Relaxed structures: ZnTe/MgS0.375Se0.4375Te0.1875 on ZnTe(001)

Each layer is strained to the substrate's lattice, and an alloy is one quasirandom cell.

Bulk MgS0.375Se0.4375Te0.1875, strained in its (001) plane (16 Mg, 6 S, 7 Se and 3 Te atoms), relaxed in r2SCAN+rVV10:
32
Lattice="8.6083 0 0 0 8.6083 0 0 0 11.2853" pbc="T T T"
Mg 4.234 0.116 0.892
Mg 0.063 0.155 0.865
Mg 8.607 4.186 0.877
Mg 4.303 4.188 0.982
S 2.114 0.063 2.222
Se 6.488 0.069 2.223
S 2.101 4.244 2.186
S 6.506 4.234 2.191
Mg 1.982 6.438 3.368
Mg 6.643 6.373 3.428
Mg 2.067 2.175 3.531
Mg 6.54 2.236 3.635
S 0.029 2.183 4.918
Se 4.275 2.19 4.871
S 0.027 6.425 4.887
Te 4.291 6.42 4.87
Mg 0.007 0.005 6.137
Mg 0.061 4.299 6.234
Mg 4.301 0.117 6.35
Mg 4.243 4.186 6.455
Se 2.099 0.06 7.676
Se 6.51 0.054 7.663
S 2.097 4.242 7.673
Se 6.509 4.218 7.686
Mg 2.136 6.379 8.904
Mg 6.459 6.442 8.975
Mg 2.131 2.231 9.127
Mg 6.481 2.125 9.224
Se 0.03 2.175 10.606
Se 4.279 2.179 10.624
Te 4.275 6.428 10.642
Te 0.018 6.463 10.642

A superlattice of the two layers (24 Mg, 11 S, 9 Se, 28 Te and 24 Zn atoms), relaxed in r2SCAN:
96
Lattice="8.6083 0 0 0 8.6083 0 0 0 35.2664" pbc="T T T"
Zn 0.005 8.602 0.648
Zn 0.021 4.319 0.657
Zn 4.302 0.081 0.783
Zn 4.289 4.219 0.795
Te 2.117 0.014 2.246
Te 6.494 0.013 2.237
Te 6.495 4.292 2.237
Te 2.117 4.29 2.266
Zn 2.117 2.148 3.804
Zn 6.496 2.154 3.787
Zn 2.143 6.459 3.767
Zn 6.466 6.455 3.755
Te 4.31 2.153 5.287
Te 4.307 6.46 5.286
Te 8.606 6.459 5.313
Te 8.606 2.151 5.358
Zn 4.308 0.002 6.833
Zn 4.307 4.308 6.831
Zn 0 4.319 6.863
Zn 8.607 8.596 6.868
Te 2.16 4.307 8.38
Te 6.45 4.307 8.382
Te 2.161 8.607 8.381
Te 6.449 8.607 8.383
Zn 2.153 2.153 9.918
Zn 6.455 2.152 9.917
Zn 2.153 6.457 9.919
Zn 6.455 6.457 9.918
Te 4.306 6.458 11.449
Te 4.306 2.153 11.455
Te 8.607 2.153 11.457
Te 8.607 6.46 11.455
Zn 8.607 0.002 13.004
Zn 4.312 4.311 12.985
Zn 8.603 4.307 12.997
Zn 4.305 8.604 12.989
Te 2.162 -0.001 14.53
Te 2.162 4.311 14.513
Te 6.448 4.309 14.536
Te 6.446 8.605 14.537
Zn 2.18 2.163 16.052
Zn 6.423 2.151 16.072
Zn 2.166 6.45 16.067
Zn 6.446 6.458 16.089
Te 0.006 2.163 17.537
Te 4.293 2.165 17.642
Te 0.01 6.444 17.585
Te 4.296 6.444 17.637
Mg 0.063 0.029 19.249
Mg -0.001 4.272 19.291
Mg 4.303 4.307 19.413
Mg 4.238 8.607 19.364
S 2.095 0.015 20.647
S 2.093 4.288 20.623
S 6.514 4.287 20.63
Se 6.511 0.016 20.658
Mg 2.063 2.161 21.935
Mg 1.967 6.446 21.872
Mg 6.545 2.229 22.016
Mg 6.646 6.378 21.951
S 0.028 2.178 23.338
Se 4.279 2.181 23.279
S 0.03 6.428 23.399
Te 4.281 6.431 23.357
Mg 0.008 0.031 24.629
Mg 0.075 4.267 24.707
Mg 4.298 0.143 24.819
Mg 4.233 4.161 24.894
Se 6.502 0.075 26.142
S 2.11 4.231 26.149
Se 6.499 4.227 26.141
Se 2.105 0.072 26.156
Mg 2.152 6.384 27.387
Mg 6.455 6.454 27.452
Mg 2.136 2.227 27.629
Mg 6.464 2.153 27.701
Se 0.021 2.178 29.087
Se 4.276 2.181 29.12
Te 0.023 6.433 29.118
Te 4.28 6.434 29.132
Mg 0.075 0.138 30.61
Mg 4.221 0.12 30.684
Mg 0.002 4.165 30.685
Mg 4.299 4.189 30.764
S 2.105 0.07 32.001
Se 6.495 0.069 31.971
S 2.105 4.234 31.997
S 6.501 4.233 31.989
Mg 6.647 6.395 33.21
Mg 1.965 6.452 33.16
Mg 2.062 2.157 33.362
Mg 6.546 2.21 33.412
Te 4.292 6.447 34.64
S 0.014 2.167 34.737
Se 4.292 2.158 34.687
S 0.017 6.446 34.671
